Relaxed structures: Pnma Ca3AsN(100) on Fd-3m Ge(110)

1 cell of Ca3AsN(100) on 3 of Ge(110), with [001] along [1-1-2]; the film is strained by +3.4% and +3.2% in the plane and −1.6% along its normal. The learned potential PET-MAD placed the film on the substrate, for up to three pairs of terminations. DFT then relaxed up to 6 Å on each side of the interface, with the rest of the substrate held and the rest of the film rigid, and the same atoms of each slab alone.

The interface (14 As, 42 Ca, 66 Ge, 6 H and 14 N atoms), relaxed in r2SCAN+rVV10:
142
Lattice="4.0008 5.658 0 -8.0016 5.658 0 0 0 60.48" pbc="T T F"
H -6 5.136 7.848
H -1.999 5.136 7.848
H 2.002 5.136 7.848
H 0.011 1.942 7.851
H -3.99 7.6 7.851
H 0.011 7.6 7.851
Ge -3.997 2.852 9.094
Ge 0.004 2.852 9.094
Ge -1.997 4.229 9.093
Ge 2.004 4.229 9.093
Ge -3.997 8.509 9.094
Ge -1.997 9.887 9.093
Ge 0.004 1.418 11.065
Ge -5.998 5.659 11.065
Ge -1.997 5.659 11.065
Ge 2.004 5.659 11.065
Ge -3.997 7.076 11.065
Ge 0.004 7.076 11.065
Ge -3.999 2.829 13.067
Ge 0.002 2.829 13.067
Ge -5.999 4.246 13.067
Ge -1.998 4.246 13.067
Ge 2.003 4.246 13.067
Ge -3.999 8.487 13.067
Ge 0 1.415 15.068
Ge -6.001 5.658 15.068
Ge -2 5.658 15.068
Ge 2 5.658 15.068
Ge -4.001 7.072 15.068
Ge 0 7.072 15.068
Ge -4.001 2.829 17.068
Ge 0 2.829 17.068
Ge -6.001 4.244 17.068
Ge -2 4.244 17.068
Ge 2 4.244 17.068
Ge -4.001 8.487 17.068
Ge 0 1.415 19.069
Ge -6.001 5.658 19.069
Ge -2 5.658 19.069
Ge 2 5.658 19.069
Ge -4.001 7.072 19.069
Ge 0 7.072 19.069
Ge -4.001 2.829 21.069
Ge 0 2.829 21.069
Ge -6.001 4.244 21.069
Ge -2 4.244 21.069
Ge 2 4.244 21.069
Ge -4.001 8.487 21.069
Ge 0 1.415 23.069
Ge -6.001 5.658 23.069
Ge -2 5.658 23.069
Ge 2 5.658 23.069
Ge -4.001 7.072 23.069
Ge 0 7.072 23.069
Ge -4.002 2.845 25.043
Ge -0.009 2.854 25.021
Ge 2.003 4.214 25.032
Ge -3.987 8.49 25.024
Ge -2.01 4.277 25.138
Ge -6 4.282 25.164
Ge 0.002 1.397 26.96
Ge 0.087 7.01 26.987
Ge -4.101 7.092 27.041
Ge 2.146 5.456 27.11
Ge -2.013 5.718 27.197
Ge -6.074 5.544 27.307
Ge -4.401 9.001 28.679
Ge -0.038 8.422 28.954
Ge -0.394 2.222 29.202
Ge -1.984 4.141 29.227
Ca 0.832 5.723 29.851
Ge -2.216 8.663 30.008
Ca -4.597 5.774 30.088
Ge 1.701 2.991 30.235
Ca -4.044 11.078 31.17
As -1.95 5.161 31.587
N -1.938 9.519 31.596
N 1.939 6.359 31.86
Ca 0.408 8.106 31.933
As -5.925 7.431 32.258
Ca 0.914 4.598 32.933
Ca -3.062 7.709 33.053
Ca -0.864 1.744 33.605
Ca -5.222 4.971 33.572
N 0.089 3.59 34.981
Ca -2.02 4.844 34.985
N -3.882 6.463 34.951
As 0.082 7.989 34.968
As -3.894 10.612 35.137
Ca -5.746 8.08 35.151
Ca 1.078 5.319 36.402
Ca -2.621 7.937 36.4
Ca -0.62 2.28 36.832
Ca -4.924 5.321 36.827
As -1.906 5.029 38.189
Ca -4.049 10.479 38.238
N 2.101 6.447 38.261
As -5.897 7.866 38.326
Ca 0.247 8.07 38.282
N -1.9 9.277 38.26
Ca 0.819 4.957 39.694
Ca -2.878 7.575 39.694
Ca -0.881 1.915 40.124
Ca -5.183 4.96 40.119
As 0.1 7.865 41.482
Ca -5.755 8.069 41.533
N 0.099 3.62 41.553
Ca -2.049 4.822 41.573
N -3.901 6.449 41.552
As -3.907 10.686 41.62
Ca 1.078 5.319 42.988
Ca -2.621 7.937 42.986
Ca -0.62 2.28 43.418
Ca -4.924 5.321 43.413
As -1.906 5.029 44.776
N 2.101 6.447 44.847
N -1.9 9.277 44.846
Ca -4.049 10.479 44.825
As -5.897 7.866 44.912
Ca 0.247 8.07 44.868
Ca 0.819 4.957 46.28
Ca -2.878 7.575 46.28
Ca -0.881 1.915 46.71
Ca -5.183 4.96 46.705
N 0.094 3.618 48.099
N -3.917 6.428 48.115
As 0.16 7.805 48.077
Ca -5.745 8.082 48.11
Ca -2.056 4.829 48.154
As -3.891 10.678 48.18
Ca -2.616 7.978 49.42
Ca -0.718 2.038 49.658
Ca 0.923 5.076 49.922
Ca -4.919 5.324 50.15
As -1.929 5.017 51.273
As -5.909 7.997 51.296
Ca 0.221 8.032 51.321
N -2.041 9.071 51.374
Ca -4.065 10.54 51.374
N 2.286 6.72 51.464
Ca -3.094 7.494 52.528
Ca -0.609 2.602 52.649

The strained slab of Pnma Ca3AsN(100) alone (14 As, 42 Ca and 14 N atoms), relaxed in r2SCAN+rVV10:
70
Lattice="4.0008 5.658 0 -8.0016 5.658 0 0 0 35.84" pbc="T T F"
Ca 0.797 4.554 6.819
Ca -4.674 5.381 6.945
N 1.917 6.111 7.976
Ca 0.26 7.942 8.076
N -1.738 9.44 8.073
Ca -4 10.483 8.129
As -1.893 4.861 8.156
As -5.862 7.838 8.179
Ca -2.883 7.534 9.337
Ca -0.726 2.125 9.574
Ca 0.962 5.136 9.8
Ca -5.15 4.847 10.036
N -3.872 6.416 11.335
As 0.111 7.817 11.271
Ca -5.735 8.007 11.311
N 0.117 3.567 11.351
Ca -2.033 4.774 11.36
As -3.947 10.684 11.366
Ca 1.097 5.269 12.77
Ca -2.602 7.887 12.768
Ca -0.601 2.231 13.2
Ca -4.905 5.271 13.195
As -1.887 4.979 14.557
N 2.12 6.397 14.629
N -1.882 9.227 14.628
Ca -4.031 10.43 14.607
As -5.878 7.817 14.694
Ca 0.266 8.021 14.65
Ca 0.838 4.907 16.062
Ca -2.86 7.525 16.062
Ca -0.862 1.865 16.492
Ca -5.164 4.91 16.487
N 0.118 3.57 17.922
Ca -2.03 4.772 17.942
N -3.882 6.399 17.92
As 0.119 7.816 17.85
Ca -5.736 8.02 17.902
As -3.888 10.636 17.988
Ca 1.097 5.269 19.356
Ca -2.602 7.887 19.354
Ca -0.601 2.231 19.786
Ca -4.905 5.271 19.781
As -1.887 4.979 21.144
N 2.12 6.397 21.215
Ca 0.266 8.021 21.236
N -1.882 9.227 21.214
Ca -4.031 10.43 21.193
As -5.878 7.817 21.28
Ca 0.838 4.907 22.648
Ca -2.86 7.525 22.648
Ca -0.862 1.865 23.079
Ca -5.164 4.91 23.074
As 0.179 7.755 24.445
N 0.113 3.568 24.468
Ca -2.037 4.779 24.522
N -3.898 6.378 24.484
Ca -5.726 8.032 24.478
As -3.872 10.629 24.548
Ca -2.597 7.928 25.789
Ca -0.7 1.988 26.026
Ca 0.941 5.026 26.29
Ca -4.9 5.275 26.518
As -1.91 4.967 27.641
As -5.891 7.948 27.664
Ca 0.24 7.982 27.69
N -2.022 9.021 27.742
Ca -4.046 10.49 27.742
N 2.305 6.67 27.833
Ca -3.075 7.444 28.896
Ca -0.591 2.552 29.017

The interface (14 As, 42 Ca, 66 Ge, 6 H and 14 N atoms), relaxed in r2SCAN+rVV10:
142
Lattice="4.0008 5.658 0 -8.0016 5.658 0 0 0 60.48" pbc="T T F"
H 0.011 1.942 7.856
H -6 5.136 7.852
H -1.999 5.136 7.852
H 2.002 5.136 7.852
H -3.99 7.6 7.856
H 0.011 7.6 7.856
Ge -3.997 2.852 9.098
Ge 0.004 2.852 9.098
Ge -1.997 4.229 9.098
Ge 2.004 4.229 9.098
Ge -3.997 8.509 9.098
Ge -1.997 9.887 9.098
Ge 0.004 1.418 11.069
Ge -5.998 5.659 11.07
Ge -1.997 5.659 11.07
Ge 2.004 5.659 11.07
Ge -3.997 7.076 11.069
Ge 0.004 7.076 11.069
Ge -3.999 2.829 13.072
Ge 0.002 2.829 13.072
Ge -5.999 4.246 13.071
Ge -1.998 4.246 13.071
Ge 2.003 4.246 13.071
Ge -3.999 8.487 13.072
Ge 0 1.415 15.072
Ge -6.001 5.658 15.072
Ge -2 5.658 15.072
Ge 2 5.658 15.072
Ge -4.001 7.072 15.072
Ge 0 7.072 15.072
Ge -4.001 2.829 17.073
Ge 0 2.829 17.073
Ge -6.001 4.244 17.073
Ge -2 4.244 17.073
Ge 2 4.244 17.073
Ge -4.001 8.487 17.073
Ge 0 1.415 19.073
Ge -6.001 5.658 19.073
Ge -2 5.658 19.073
Ge 2 5.658 19.073
Ge -4.001 7.072 19.073
Ge 0 7.072 19.073
Ge -4.001 2.829 21.074
Ge 0 2.829 21.074
Ge -6.001 4.244 21.074
Ge -2 4.244 21.074
Ge 2 4.244 21.074
Ge -4.001 8.487 21.074
Ge 0 1.415 23.074
Ge -6.001 5.658 23.074
Ge -2 5.658 23.074
Ge 2 5.658 23.074
Ge -4.001 7.072 23.074
Ge 0 7.072 23.074
Ge -0.01 2.841 25.031
Ge -4.004 2.904 25.014
Ge 2.036 4.197 25.073
Ge -1.986 4.297 25.074
Ge -2.043 9.917 25.092
Ge -3.978 8.393 25.183
Ge 0.113 7.069 26.91
Ge -0.089 1.545 27.085
Ge 2.031 5.587 27.068
Ge -6.087 5.668 27.116
Ge -1.86 5.572 27.203
Ge -4.032 7.035 27.368
Ge -0.786 3.612 28.57
Ge -3.226 2.894 28.727
Ge -4.455 8.711 29.333
Ge -2.491 10.238 29.265
Ge 1.546 4.711 29.374
Ge -1.003 8.489 30.342
Ca 0.749 1.75 30.351
Ca -3.235 5.419 30.434
Ca -2.325 2.148 31.756
As -4.453 7.777 31.779
N -4.454 3.634 31.926
N -0.428 0.746 32.006
As -0.812 4.735 32.164
Ca -6.654 4.839 32.211
Ca 2.095 4.735 32.921
Ca -1.494 7.403 33.213
Ca 0.265 1.986 33.793
Ca -3.539 4.737 33.77
As -2.538 2.155 35.117
N 1.55 3.604 35.08
N -2.491 6.459 35.116
Ca -4.373 8.018 35.119
Ca -0.526 4.908 35.21
As -6.383 5.058 35.242
Ca 2.513 5.322 36.538
Ca -1.185 7.94 36.536
Ca 0.815 2.283 36.968
Ca -3.489 5.324 36.963
As -0.471 5.032 38.326
N -0.464 0.792 38.398
Ca -2.319 2.416 38.419
N -4.466 3.622 38.396
Ca -6.615 4.824 38.375
As -4.462 7.87 38.462
Ca 2.254 4.96 39.83
Ca -1.443 7.578 39.83
Ca 0.554 1.917 40.261
Ca -3.748 4.963 40.256
As -2.465 2.21 41.619
N 1.534 3.623 41.69
Ca -0.614 4.825 41.71
N -2.466 6.452 41.689
Ca -4.319 8.072 41.67
As -6.473 5.031 41.757
Ca 2.513 5.322 43.125
Ca -1.185 7.94 43.123
Ca -3.489 5.324 43.55
Ca 0.815 2.283 43.555
As -0.471 5.032 44.912
N -0.464 0.792 44.984
Ca -2.319 2.416 45.005
N -4.466 3.622 44.983
Ca -6.615 4.824 44.961
As -4.462 7.87 45.049
Ca 2.254 4.96 46.417
Ca -1.443 7.578 46.417
Ca 0.554 1.917 46.847
Ca -3.748 4.963 46.842
As -2.443 2.243 48.124
As -6.475 5.027 48.22
Ca -4.348 8.033 48.247
N 1.522 3.618 48.267
Ca -0.615 4.826 48.252
N -2.466 6.439 48.266
Ca 2.599 5.388 49.531
Ca -1.153 8.044 49.529
Ca 0.868 2.483 50.341
Ca -3.319 5.446 50.34
Ca -6.483 5.017 51.283
N -0.526 0.771 51.434
Ca -2.28 2.473 51.369
N -4.468 3.559 51.432
As -0.321 5.248 51.365
As -4.263 8.163 51.434
Ca 2.394 4.942 52.667
Ca -1.518 7.709 52.665

The strained slab of Pnma Ca3AsN(100) alone (14 As, 42 Ca and 14 N atoms), relaxed in r2SCAN+rVV10:
70
Lattice="4.0008 5.658 0 -8.0016 5.658 0 0 0 35.84" pbc="T T F"
Ca 1.072 2.242 6.936
Ca -2.987 5.112 6.934
N -0.011 0.732 8.153
N -4.049 3.587 8.151
Ca -6.214 4.73 8.241
As -0.267 4.655 8.151
As -4.228 7.538 8.208
Ca -2.065 2.109 8.3
Ca 2.618 4.649 9.272
Ca -1.232 7.372 9.271
Ca 0.843 1.762 10.072
Ca -3.361 4.736 10.069
N 1.938 3.513 11.321
N -2.076 6.352 11.32
As -2.069 2.105 11.365
Ca -0.183 4.772 11.361
Ca -3.933 7.955 11.354
As -6.103 4.886 11.455
Ca 2.91 5.22 12.766
Ca -0.788 7.838 12.764
Ca 1.212 2.182 13.197
Ca -3.092 5.222 13.192
N -0.067 0.69 14.626
Ca -1.922 2.314 14.647
N -4.069 3.52 14.624
Ca -6.218 4.722 14.603
As -0.074 4.93 14.554
As -4.065 7.768 14.69
Ca 2.651 4.858 16.058
Ca -1.046 7.476 16.058
Ca 0.951 1.816 16.489
Ca -3.351 4.861 16.484
As -2.068 2.108 17.847
N 1.931 3.521 17.918
Ca -0.217 4.723 17.938
N -2.069 6.35 17.917
Ca -3.922 7.971 17.898
As -6.075 4.929 17.985
Ca 2.91 5.22 19.353
Ca -0.788 7.838 19.351
Ca 1.212 2.182 19.783
Ca -3.092 5.222 19.778
As -0.074 4.93 21.14
N -0.067 0.69 21.212
Ca -1.922 2.314 21.233
N -4.069 3.52 21.211
Ca -6.218 4.722 21.189
As -4.065 7.768 21.277
Ca 2.651 4.858 22.645
Ca -1.046 7.476 22.645
Ca 0.951 1.816 23.075
Ca -3.351 4.861 23.07
As -2.046 2.141 24.352
As -6.078 4.926 24.448
N 1.919 3.516 24.495
Ca -0.218 4.724 24.48
N -2.069 6.337 24.494
Ca -3.951 7.931 24.475
Ca 2.996 5.286 25.759
Ca -0.756 7.942 25.757
Ca 1.265 2.382 26.57
Ca -2.922 5.344 26.569
Ca -6.086 4.915 27.511
Ca -1.883 2.371 27.597
As 0.076 5.146 27.593
N -0.129 0.669 27.662
N -4.071 3.457 27.661
As -3.866 8.061 27.662
Ca 2.791 4.84 28.895
Ca -1.121 7.607 28.893
